Relaxed structures: Fddd TiSi2(001) on I-42m Ag2BaGeS4(110)

4 cells of TiSi2(001) on 2 of Ag2BaGeS4(110), with [010] along [001]; the film is strained by +0.8% and −2.7% in the plane and +0.4% along its normal. The learned potential PET-MAD placed the film on the substrate, for up to three pairs of terminations. DFT then relaxed up to 6 Å on each side of the interface, with the rest of the substrate held and the rest of the film rigid, and the same atoms of each slab alone.

The strained slab of Fddd TiSi2(001) alone (48 Si and 24 Ti atoms), relaxed in r2SCAN+rVV10:
72
Lattice="5.1118 6.1553 0 -7.4117 6.1553 0 0 0 24" pbc="T T F"
Si -0.251 1.171 6.675
Ti 1.458 3.311 6.67
Si -1.241 3.912 6.675
Si -3.957 4.248 6.675
Si 3.168 5.451 6.675
Si 0.452 5.787 6.675
Ti -2.248 6.388 6.67
Si -4.947 6.989 6.675
Ti 2.161 7.927 6.67
Si -0.538 8.528 6.675
Si -3.254 8.865 6.675
Ti -1.545 11.005 6.67
Ti -0.746 2.541 8.793
Si -3.433 3.08 8.808
Si 0.976 4.619 8.808
Si -1.766 5.08 8.808
Ti -4.452 5.619 8.793
Si -7.139 6.157 8.808
Si 2.643 6.619 8.808
Ti -0.043 7.158 8.793
Si -2.73 7.696 8.808
Si -5.472 8.158 8.808
Si -1.063 9.697 8.808
Ti -3.749 10.235 8.793
Si 0.618 2.315 10.937
Si -2.111 2.767 10.937
Si 2.298 4.306 10.937
Ti -0.395 4.849 10.938
Si -3.088 5.393 10.937
Si -5.817 5.845 10.937
Ti 4.014 6.388 10.938
Si 1.321 6.932 10.937
Si -1.408 7.383 10.937
Ti -4.101 7.927 10.938
Ti 0.308 9.466 10.938
Si -2.385 10.009 10.937
Si -1.586 1.548 13.051
Si 0.093 3.534 13.053
Ti -2.6 4.08 13.053
Si -5.292 4.626 13.051
Ti 1.809 5.619 13.053
Si -0.883 6.164 13.051
Si -3.613 6.612 13.053
Ti -6.306 7.157 13.053
Si 0.796 8.151 13.053
Ti -1.897 8.696 13.053
Si -4.589 9.242 13.051
Si -2.91 11.228 13.053
Si -0.271 1.252 15.165
Ti 1.459 3.31 15.185
Si -1.218 3.832 15.164
Si -3.977 4.33 15.165
Si 3.191 5.371 15.164
Si 0.432 5.868 15.165
Ti -2.247 6.388 15.185
Si -4.924 6.91 15.164
Ti 2.162 7.926 15.185
Si -0.515 8.448 15.164
Si -3.274 8.946 15.165
Ti -1.544 11.004 15.185
Ti -0.744 2.543 17.307
Si -3.477 3.159 17.274
Si 0.931 4.698 17.274
Si -1.712 5.003 17.277
Ti -4.45 5.62 17.307
Si -7.183 6.237 17.274
Si 2.697 6.542 17.277
Ti -0.041 7.159 17.307
Si -2.774 7.775 17.274
Si -5.418 8.081 17.277
Si -1.009 9.62 17.277
Ti -3.747 10.237 17.307
